Relaxed structures from a DFT study of randomly placed Ru atoms on Al sites in RuAl (Pm-3m); 6.1 per 100 lattice sites, or 12% of the Al sites

They can include metastable forms, forms that only their symmetry keeps from distorting, and reference structures, such as a clean host or a free molecule. Many lattices were held, and may come from another functional. Learned potentials proposed many of the starting structures, and made any amorphous part.

A periodic cell (93 Al and 119 Ru atoms), relaxed in PBEsol with the lattice free:
212
Lattice="0.0002 -11.9085 5.9657 2.9849 -5.9583 -11.9392 14.9268 2.9782 2.9856" pbc="T T T"
Ru 4.476 -7.443 -10.437
Al 10.409 -4.462 -10.393
Ru 5.989 -8.982 -8.971
Ru 2.975 -8.937 -8.951
Ru 2.965 -5.978 -8.952
Ru 11.946 -5.98 -8.991
Ru 2.994 -11.904 -8.935
Ru 5.95 -5.985 -8.933
Ru 8.945 -5.985 -8.926
Al 10.467 -7.457 -7.465
Al 13.441 -7.447 -7.467
Al 4.421 -4.524 -7.476
Al 7.476 -4.491 -7.458
Al 10.51 -4.52 -7.49
Al 13.426 -4.485 -7.472
Al 16.427 -4.478 -7.48
Ru 4.439 -13.457 -7.407
Al 4.431 -10.386 -7.428
Al 7.481 -10.397 -7.418
Al 10.494 -10.385 -7.436
Al 4.472 -7.473 -7.439
Al 7.463 -7.453 -7.443
Ru 5.897 -2.988 -6.054
Ru 2.985 -14.913 -5.984
Ru 6.002 -14.922 -5.969
Ru 2.98 -11.907 -5.957
Ru 5.974 -11.902 -5.977
Ru 8.965 -11.902 -5.967
Ru 11.948 -11.927 -5.95
Ru 2.968 -8.938 -5.95
Ru 5.966 -8.933 -5.971
Ru 8.968 -8.918 -5.957
Ru 14.947 -8.926 -5.981
Ru 2.97 -5.966 -5.976
Ru 11.946 -5.968 -5.972
Ru 5.981 -5.917 -5.959
Ru 8.951 -5.916 -5.952
Ru 14.943 -5.945 -5.979
Ru 3.006 -2.958 -5.984
Ru 9.023 -2.979 -6.045
Ru 11.942 -2.979 -5.975
Ru 14.945 -2.994 -5.983
Ru 11.957 -8.93 -5.947
Al 4.471 -16.404 -4.468
Al 4.493 -13.403 -4.482
Ru 7.455 -13.394 -4.457
Al 10.438 -13.405 -4.473
Al 13.463 -13.427 -4.506
Al 4.472 -10.401 -4.465
Al 7.469 -10.386 -4.459
Al 10.462 -10.405 -4.469
Al 13.454 -10.383 -4.486
Al 16.4 -10.403 -4.464
Al 4.487 -7.431 -4.472
Al 7.448 -7.41 -4.493
Al 10.448 -7.423 -4.482
Al 13.462 -7.427 -4.489
Al 16.396 -7.447 -4.454
Al 4.451 -4.486 -4.483
Al 10.472 -4.471 -4.474
Al 13.424 -4.484 -4.473
Al 16.411 -4.483 -4.462
Al 1.489 -4.446 -4.478
Ru 7.463 -4.271 -4.497
Ru 7.426 -1.713 -4.533
Al 10.465 -1.495 -4.501
Al 13.478 -1.55 -4.494
Al 16.401 -1.471 -4.456
Al 7.473 -16.42 -4.439
Ru 2.987 -14.904 -2.995
Ru 5.961 -14.916 -2.971
Ru 8.958 -14.887 -2.954
Ru 11.957 -14.883 -3.017
Ru 14.935 -14.892 -2.991
Ru 2.985 -11.908 -2.996
Ru 5.973 -11.889 -2.999
Ru 8.964 -11.893 -2.997
Ru 11.979 -11.899 -3.017
Ru 14.914 -11.912 -2.987
Ru 2.983 -8.926 -2.974
Ru 5.981 -8.923 -2.979
Ru 8.972 -8.911 -2.988
Ru 11.943 -8.918 -2.979
Ru 14.927 -8.931 -2.971
Ru 2.976 -5.955 -2.972
Ru 11.942 -5.964 -2.982
Ru 5.996 -5.905 -2.983
Ru 8.948 -5.91 -3.015
Ru 14.916 -5.949 -2.972
Ru 3.016 -2.955 -2.975
Ru 14.924 -2.993 -2.989
Ru 9.02 -2.943 -2.951
Ru 11.905 -2.938 -2.962
Ru 5.919 -2.972 -2.942
Al 4.46 -13.351 -1.539
Al 7.462 -13.378 -1.523
Al 13.442 -13.416 -1.506
Ru 16.423 -13.389 -1.493
Al 10.502 -13.348 -1.534
Al 1.488 -10.41 -1.495
Al 4.459 -10.387 -1.487
Al 7.474 -10.416 -1.492
Ru 10.461 -10.422 -1.49
Al 13.431 -10.41 -1.498
Al 16.416 -10.427 -1.486
Al 1.454 -7.472 -1.527
Al 7.499 -7.457 -1.538
Al 4.48 -7.447 -1.52
Al 10.441 -7.432 -1.481
Al 13.437 -7.436 -1.487
Al 16.398 -7.422 -1.468
Al 4.448 -4.499 -1.494
Al 10.469 -4.488 -1.461
Al 13.412 -4.458 -1.493
Al 16.414 -4.464 -1.481
Al 1.458 -4.43 -1.546
Al 7.514 -4.434 -1.52
Al 1.509 -1.505 -1.512
Al 7.457 -1.485 -1.498
Al 13.456 -1.502 -1.506
Ru 10.472 -1.266 -1.471
Al 4.466 -1.465 -1.442
Ru 6.023 -5.955 -0.069
Ru 8.935 -11.953 0.014
Ru 2.975 -11.887 -0.01
Ru 5.974 -11.94 -0.025
Ru 11.974 -11.907 0.01
Ru 14.916 -11.913 -0.01
Ru 2.999 -8.881 0.035
Ru 5.949 -8.883 0.013
Ru 8.95 -8.937 0.001
Ru 11.935 -8.919 -0.008
Ru 14.92 -8.931 0.007
Ru 2.923 -5.961 -0.047
Ru 8.922 -5.956 0.01
Ru 11.943 -5.96 0.007
Ru 14.905 -5.952 0.008
Ru 3 -3.023 0.029
Ru 5.938 -3.027 -0.013
Ru 14.917 -2.98 -0.013
Ru 8.967 -2.928 -0.037
Ru 11.927 -2.931 -0.024
Ru 2.973 0.003 -0.004
Ru 5.99 0.004 0.003
Ru 12.006 0.001 0.049
Ru 14.888 0.022 0
Ru 8.903 0.004 0.052
Al 7.414 -10.403 1.444
Al 10.448 -10.434 1.443
Al 1.492 -13.393 1.488
Al 4.468 -13.374 1.477
Ru 1.497 -10.413 1.502
Al 4.489 -10.428 1.462
Al 13.446 -10.374 1.46
Al 16.422 -10.417 1.483
Al 1.492 -7.455 1.528
Al 7.448 -7.447 1.515
Al 10.444 -7.44 1.497
Al 13.439 -7.426 1.508
Ru 4.486 -7.231 1.491
Ru 4.485 -4.665 1.487
Al 10.458 -4.453 1.463
Al 13.422 -4.453 1.49
Al 1.48 -4.447 1.502
Al 7.465 -4.448 1.497
Al 4.475 -1.499 1.493
Al 7.415 -1.543 1.522
Al 10.451 -1.517 1.498
Al 13.458 -1.545 1.515
Al 10.454 1.468 1.51
Al 13.452 1.509 1.528
Ru 5.994 -11.945 2.946
Ru 8.899 -11.933 2.895
Ru 11.999 -11.916 2.911
Ru 3 -11.884 2.983
Ru 14.899 -11.887 2.965
Ru 8.966 -8.991 2.978
Ru 11.911 -8.98 2.973
Ru 3.033 -8.891 2.987
Ru 5.943 -8.903 2.981
Ru 14.929 -8.921 2.984
Ru 8.94 -5.966 2.991
Ru 11.929 -5.959 2.98
Ru 14.924 -5.954 3.002
Ru 5.932 -3.028 2.976
Ru 8.959 -2.995 2.977
Ru 11.94 -2.987 2.981
Ru 14.961 -2.983 2.995
Ru 11.958 -0.004 2.955
Ru 14.942 0.008 2.981
Ru 2.952 -5.939 3.072
Ru 6.015 -5.948 3.066
Al 1.495 -10.426 4.448
Al 7.457 -10.44 4.443
Ru 10.45 -10.625 4.453
Al 4.505 -10.433 4.463
Al 13.434 -10.395 4.463
Ru 7.521 -7.498 4.532
Al 10.448 -7.465 4.468
Al 13.4 -7.467 4.455
Al 4.501 -7.439 4.516
Al 10.453 -4.466 4.481
Al 13.425 -4.461 4.471
Al 13.426 -1.488 4.455
Ru 0.005 -11.91 5.948
Ru 8.966 -8.995 5.953
Ru 11.915 -8.991 5.955
Ru 5.963 -8.947 5.979
Ru 14.914 -8.914 5.977
Ru 11.945 -5.96 5.971
Ru 14.908 -5.957 5.969
Al 13.402 -7.438 7.453

A periodic cell (93 Al and 119 Ru atoms), relaxed in PBEsol with the lattice free:
212
Lattice="-2.9817 5.9758 -11.9214 2.9816 -11.9514 -5.9608 -14.8994 -2.9851 -0.001" pbc="T T T"
Al -13.432 -7.458 -16.356
Al -4.442 -7.45 -16.356
Al -7.449 -4.532 -16.43
Al -4.46 -4.498 -16.437
Al -1.45 -4.523 -16.442
Al -10.492 -7.488 -16.341
Al -7.442 -7.472 -16.267
Ru -8.913 -2.982 -14.959
Ru -11.923 -8.975 -14.878
Ru -8.964 -8.971 -14.878
Ru -14.933 -5.977 -14.899
Ru -8.977 -5.951 -14.914
Ru -5.949 -5.957 -14.896
Ru 0.015 -5.975 -14.88
Ru -11.939 -5.937 -14.895
Ru -2.956 -5.937 -14.916
Ru -14.935 -2.971 -14.925
Ru -11.935 -2.975 -14.929
Ru -6 -3.049 -14.935
Ru -2.902 -3.033 -14.923
Ru -4.47 -1.504 -13.612
Al -13.44 -10.496 -13.433
Al -10.438 -10.489 -13.418
Ru -7.513 -7.454 -13.373
Al -1.496 -7.478 -13.404
Ru -13.338 -7.442 -13.36
Al -10.455 -7.436 -13.397
Al -4.444 -7.444 -13.4
Al -7.464 -4.497 -13.411
Al -4.451 -4.476 -13.399
Al -1.437 -4.516 -13.372
Al -13.458 -4.45 -13.442
Al -10.435 -4.422 -13.437
Al -16.355 -1.462 -13.366
Al -13.43 -1.505 -13.428
Ru -10.417 -1.532 -13.433
Al -7.443 -1.499 -13.428
Al -1.482 -1.478 -13.394
Al -4.459 1.5 -13.378
Ru -7.543 1.573 -13.309
Ru -5.937 -2.976 -11.97
Ru -2.964 -2.971 -11.956
Ru -5.962 -0.019 -11.965
Ru -3.01 -0.024 -11.953
Ru -11.926 -8.996 -11.921
Ru -8.963 -8.974 -11.932
Ru -2.988 -8.972 -11.902
Ru -0.012 -8.981 -11.899
Ru -5.973 -8.947 -11.919
Ru -14.894 -5.971 -11.914
Ru -5.97 -5.953 -11.937
Ru -2.962 -5.958 -11.918
Ru 0.026 -6.002 -11.913
Ru -11.92 -5.899 -11.905
Ru -8.977 -5.909 -11.917
Ru -14.908 -2.986 -11.904
Ru -11.933 -2.988 -11.925
Ru -8.927 -2.985 -11.928
Ru -14.874 0.01 -11.922
Ru -11.911 -0.026 -11.916
Ru -8.944 -0.024 -11.904
Ru -17.857 2.972 -11.923
Ru -14.914 2.998 -11.906
Ru -11.916 3.034 -11.882
Ru -8.962 3.043 -11.883
Ru -5.96 3.008 -11.927
Ru -2.975 2.979 -11.906
Ru -10.483 -7.482 -10.498
Al -7.502 -7.437 -10.475
Al -4.444 -7.425 -10.48
Al -13.411 1.498 -10.455
Al -13.413 -10.483 -10.418
Al -10.405 -10.5 -10.388
Al -7.453 -10.472 -10.437
Al -4.462 -10.464 -10.446
Al -13.405 -7.472 -10.427
Al -1.498 -7.48 -10.418
Al -13.441 -4.463 -10.397
Al -7.425 -4.481 -10.406
Al -4.451 -4.464 -10.422
Al -1.478 -4.504 -10.412
Al -10.433 -4.422 -10.375
Al -13.42 -1.511 -10.426
Al -10.436 -1.531 -10.401
Al -7.415 -1.514 -10.434
Al -4.46 -1.512 -10.431
Al -1.515 -1.482 -10.416
Al -16.399 1.489 -10.423
Ru -10.419 1.484 -10.42
Al -7.424 1.5 -10.425
Al -4.476 1.475 -10.433
Al -1.502 1.487 -10.417
Al -4.453 4.486 -10.415
Ru -5.94 -12.016 -8.994
Ru -11.9 -8.972 -8.95
Ru -5.948 -8.915 -8.995
Ru -14.894 -5.98 -8.953
Ru -8.955 -5.978 -8.966
Ru -5.967 -6.014 -8.955
Ru -14.886 0.007 -8.966
Ru -11.926 0.008 -8.964
Ru -8.923 -0.001 -8.965
Ru -8.891 -11.954 -8.928
Ru -11.923 -11.945 -8.926
Ru -8.9 -8.981 -8.946
Ru -3.036 -8.975 -8.912
Ru -0.021 -8.997 -8.901
Ru -11.918 -5.969 -8.948
Ru -2.978 -5.998 -8.932
Ru 0.026 -6.008 -8.939
Ru -14.915 -2.977 -8.933
Ru -11.943 -2.975 -8.92
Ru -8.915 -2.977 -8.938
Ru -5.955 -3.002 -8.936
Ru -2.966 -3.003 -8.93
Ru -5.968 -0.007 -8.941
Ru -2.983 0.005 -8.923
Ru -8.927 2.999 -8.923
Ru -5.965 2.996 -8.947
Ru -2.997 2.982 -8.946
Al -10.428 -13.431 -7.452
Al -10.395 -10.473 -7.453
Ru -1.558 -10.51 -7.469
Al -13.406 -7.472 -7.463
Al -10.404 -7.472 -7.476
Al -7.47 -7.457 -7.451
Al -10.42 -4.464 -7.468
Al -7.447 -4.505 -7.458
Al -4.477 -4.502 -7.468
Al -1.465 -4.521 -7.474
Al -10.425 -1.494 -7.45
Al -4.471 -1.501 -7.456
Al -1.483 -1.498 -7.463
Al -10.408 1.48 -7.475
Al -7.446 1.504 -7.452
Al -4.484 1.503 -7.458
Al -1.474 1.53 -7.467
Ru -7.248 -10.476 -7.446
Ru -4.664 -10.463 -7.444
Al 1.516 -10.455 -7.424
Al -1.498 -7.482 -7.435
Al 1.477 -7.491 -7.425
Al -4.452 -7.439 -7.432
Al -13.44 -4.47 -7.443
Al -13.436 -1.49 -7.434
Al -7.439 -1.5 -7.444
Ru -3.021 -11.983 -5.964
Ru -0.001 -11.963 -5.989
Ru -11.912 -11.947 -5.954
Ru -8.904 -11.949 -5.956
Ru -11.9 -8.957 -6.004
Ru -8.904 -8.976 -5.984
Ru -11.913 -5.961 -5.996
Ru -8.955 -5.971 -5.958
Ru -14.927 -2.981 -5.961
Ru -11.94 -2.989 -5.966
Ru -8.935 -3 -5.968
Ru -5.954 -2.993 -5.969
Ru -2.969 -3.003 -5.977
Ru -0.012 -3.004 -5.983
Ru -14.904 0.029 -5.959
Ru -11.921 0.015 -5.985
Ru -8.928 0.009 -5.963
Ru -5.945 -0.004 -5.957
Ru -2.962 0.01 -5.96
Ru -5.956 -12.039 -5.902
Ru -2.992 -8.965 -5.943
Ru -0.035 -8.957 -5.925
Ru -5.932 -8.909 -5.91
Ru -5.959 -5.987 -5.948
Ru -2.945 -5.983 -5.92
Ru -0.011 -6.004 -5.929
Al -7.431 -1.518 -4.552
Al -10.449 -10.454 -4.499
Al -7.468 -10.433 -4.505
Al -10.444 -7.462 -4.486
Al -13.375 -7.442 -4.545
Al -7.488 -7.435 -4.465
Al -4.437 -7.408 -4.453
Al 1.512 -7.448 -4.508
Al -13.417 -4.492 -4.483
Al -10.445 -4.465 -4.478
Al -7.459 -4.485 -4.489
Al -1.476 -4.476 -4.489
Al -4.491 -4.443 -4.507
Al -13.432 -1.476 -4.491
Al -10.468 -1.513 -4.529
Ru -4.408 -1.479 -4.502
Al -1.458 -1.519 -4.478
Al -1.477 1.515 -4.463
Al -4.487 1.491 -4.449
Ru -1.479 -7.451 -4.257
Ru -11.905 -5.963 -2.985
Ru -8.946 -5.964 -2.963
Ru -5.954 -5.944 -2.959
Ru -3.027 -5.885 -2.966
Ru 0.066 -5.916 -2.984
Ru -14.9 -2.989 -2.986
Ru -11.934 -2.978 -2.987
Ru -8.931 -2.962 -2.988
Ru -5.974 -2.975 -2.983
Ru -2.979 -3.005 -2.979
Ru 0.015 -3.029 -2.986
Ru -6.014 -0.014 -2.986
Ru -2.966 -0.004 -2.983
Al -13.402 -4.494 -1.498
Al -7.474 -4.48 -1.459
Ru -10.404 -4.433 -1.481
Al -10.463 -1.504 -1.499
Al -7.453 -1.501 -1.501
Al -4.462 -1.482 -1.526
Al -1.461 -1.507 -1.496

A periodic cell (93 Al and 119 Ru atoms), relaxed in PBEsol with the lattice free:
212
Lattice="-0.0008 -5.9469 11.9964 -8.9306 8.9136 5.9955 -11.9127 -8.9189 -2.9976" pbc="T T T"
Al -13.346 -7.349 -1.581
Al -10.408 -7.411 -1.512
Ru -11.942 -8.901 -0.015
Ru -14.872 -5.972 -0.008
Ru -11.944 -5.98 0.034
Ru -8.963 -5.938 0.004
Ru -8.92 -2.978 0.014
Ru -6.044 -3.039 0.193
Al -1.411 -1.54 1.442
Ru -13.595 -7.625 1.522
Al -10.434 -7.446 1.518
Al -16.379 -4.474 1.509
Al -13.4 -4.48 1.507
Al -10.456 -4.47 1.544
Al -13.388 -1.489 1.492
Al -4.502 -1.524 1.467
Al -10.4 -1.445 1.53
Al -7.534 -4.505 1.596
Al -4.43 -4.492 1.577
Al -7.527 -1.453 1.568
Ru -2.949 0.017 2.726
Ru -11.954 -8.925 3.028
Ru -8.992 -8.94 3
Ru -14.889 -5.984 3.028
Ru -11.965 -5.998 2.975
Ru -8.978 -5.956 3.019
Ru -5.985 -5.94 2.99
Ru -17.861 -2.974 3.009
Ru -14.878 -2.992 2.994
Ru -11.914 -2.96 2.991
Ru -8.957 -2.961 3.019
Ru -5.921 -2.914 3.033
Ru -2.959 -2.926 2.985
Ru -20.82 0.004 2.999
Ru -17.84 -0.01 3.029
Ru -14.9 0.008 2.999
Ru -11.925 0.031 3
Ru -5.914 0.025 2.973
Ru -8.927 0.057 3.016
Ru -5.901 2.922 3.032
Ru -8.956 3.02 2.985
Al -10.443 -10.44 4.517
Al -7.465 -7.455 4.474
Al -10.423 -7.419 4.523
Al -16.388 -4.437 4.516
Al -13.375 -4.441 4.516
Al -10.444 -4.446 4.492
Al -7.44 -4.43 4.483
Al -4.467 -4.441 4.489
Al -19.362 -1.526 4.487
Al -16.356 -1.507 4.517
Al -13.396 -1.48 4.497
Al -10.428 -1.453 4.499
Al -7.454 -1.455 4.487
Ru -4.268 -1.279 4.476
Ru -1.678 -1.275 4.502
Ru -4.262 1.291 4.504
Al -13.416 1.495 4.497
Al -10.436 1.514 4.504
Al -7.421 1.492 4.516
Ru -16.338 1.551 4.511
Al -10.439 4.442 4.502
Al -7.381 4.393 4.526
Ru -13.554 4.627 4.528
Al -13.352 -10.463 4.58
Al -13.347 -7.378 4.593
Ru -11.913 -11.945 6.032
Ru -14.887 -8.935 6.024
Ru -11.898 -8.919 6.014
Ru -8.938 -8.935 5.977
Ru -14.886 -5.923 6.006
Ru -11.886 -5.921 6.017
Ru -8.922 -5.916 5.971
Ru -5.956 -5.916 5.984
Ru -17.885 -2.962 6.007
Ru -14.88 -2.954 6.011
Ru -11.901 -2.956 6.001
Ru -8.928 -2.957 5.987
Ru -5.916 -2.921 5.96
Ru -2.977 -2.948 5.998
Ru -0.061 -2.945 5.986
Ru -17.898 -0.009 5.972
Ru -14.901 0.012 6.005
Ru -11.921 0.02 6.007
Ru -8.909 0.009 6.008
Ru -5.911 -0.011 6.014
Ru -5.895 2.922 5.988
Ru -14.897 3.006 6.032
Ru -11.961 3.012 5.969
Ru -8.929 2.964 5.995
Ru -11.925 5.928 6.014
Ru -8.926 5.918 5.957
Ru -2.985 -0.007 6.274
Al -7.493 -7.401 7.423
Al -13.376 -10.404 7.511
Al -10.421 -10.41 7.455
Al -16.41 -7.421 7.483
Al -13.384 -7.423 7.497
Al -10.373 -7.402 7.475
Al -4.461 -7.401 7.454
Al -16.387 -4.454 7.504
Al -13.387 -4.465 7.507
Al -10.407 -4.452 7.501
Ru -4.441 -4.466 7.479
Al -1.486 -4.497 7.512
Al -7.455 -4.441 7.465
Al -19.39 -1.508 7.512
Al -16.401 -1.493 7.503
Al -13.378 -1.498 7.516
Al -10.419 -1.478 7.5
Al -7.46 -1.508 7.506
Al -16.432 1.462 7.511
Al -13.39 1.495 7.509
Al -10.418 1.489 7.496
Al -7.446 1.508 7.514
Al -10.385 4.428 7.498
Al -7.445 4.465 7.487
Al -4.512 -1.566 7.585
Al -4.52 1.546 7.596
Ru -5.987 -8.957 8.83
Ru -11.863 -11.882 8.97
Ru -8.929 -11.878 8.986
Ru -14.894 -8.924 8.991
Ru -11.863 -8.909 8.989
Ru -8.898 -8.933 8.993
Ru -14.887 -5.976 8.988
Ru -11.882 -5.965 8.997
Ru -8.878 -5.976 9.02
Ru -5.951 -5.976 8.979
Ru -2.995 -6.044 9.006
Ru -17.876 -5.942 9.012
Ru -17.882 -2.983 9.022
Ru -14.9 -2.996 8.982
Ru -11.901 -2.994 9.007
Ru -8.927 -2.993 9
Ru -5.968 -3.038 8.994
Ru -2.965 -3.019 9.02
Ru -14.9 -0.006 8.96
Ru -11.912 0.002 9.017
Ru -8.92 -0.004 9.014
Ru -5.968 -0.021 8.985
Ru -11.891 2.988 9.009
Ru -8.919 2.991 8.998
Ru -5.97 3.016 9.01
Ru -8.971 5.984 9.026
Al -13.44 -1.528 10.445
Al -13.444 1.524 10.437
Al -10.426 -10.41 10.507
Al -7.445 -10.4 10.507
Ru -13.352 -10.322 10.45
Ru -7.272 -7.553 10.501
Ru -4.677 -7.599 10.546
Al -16.366 -7.459 10.481
Al -13.391 -7.433 10.506
Al -10.384 -7.426 10.506
Al -19.389 -4.484 10.49
Al -16.363 -4.482 10.484
Al -13.411 -4.488 10.491
Al -10.398 -4.48 10.498
Al -7.453 -4.484 10.498
Al -4.478 -4.5 10.485
Al -1.487 -4.506 10.503
Al -16.357 -1.474 10.468
Al -10.412 -1.505 10.467
Al -7.417 -1.525 10.464
Al -4.485 -1.5 10.495
Al -10.392 1.493 10.453
Al -7.405 1.524 10.46
Al -10.409 4.46 10.495
Al -7.465 4.486 10.509
Ru -11.952 0.02 11.899
Ru -8.859 -0.013 11.928
Ru -14.884 -8.969 11.995
Ru -11.882 -8.924 12.014
Ru -17.864 -5.97 11.991
Ru -14.9 -5.983 12.011
Ru -11.892 -5.951 11.997
Ru -8.895 -5.953 11.982
Ru -5.987 -5.96 12.042
Ru -3.024 -6.001 11.96
Ru -17.872 -2.999 11.967
Ru -14.892 -2.998 11.986
Ru -11.883 -2.96 11.972
Ru -5.967 -3.001 11.968
Ru -2.964 -2.966 11.969
Ru -8.952 -2.94 12.007
Ru -14.862 0.01 11.979
Ru -5.973 -0.007 11.988
Ru -11.882 2.945 11.993
Ru -8.953 2.93 12.007
Al -4.487 -4.38 13.43
Al -16.419 -1.529 13.402
Al -13.343 -1.523 13.404
Al -16.378 -7.456 13.51
Ru -19.283 -4.514 13.472
Al -16.381 -4.476 13.484
Al -13.383 -4.459 13.475
Al -10.434 -4.437 13.501
Al -7.483 -4.401 13.508
Al -7.413 -1.521 13.501
Al -4.485 -1.501 13.476
Ru -10.413 -1.304 13.461
Ru -10.4 1.27 13.459
Al -7.436 1.485 13.49
Ru -14.875 -2.929 14.969
Ru -11.943 -2.898 14.997
Ru -11.957 0.022 15.023
Ru -8.883 -0.025 15.035
Ru -5.965 -0.004 14.994
Ru -8.967 2.912 14.983
Al -10.408 1.469 16.518
Al -7.422 1.494 16.518
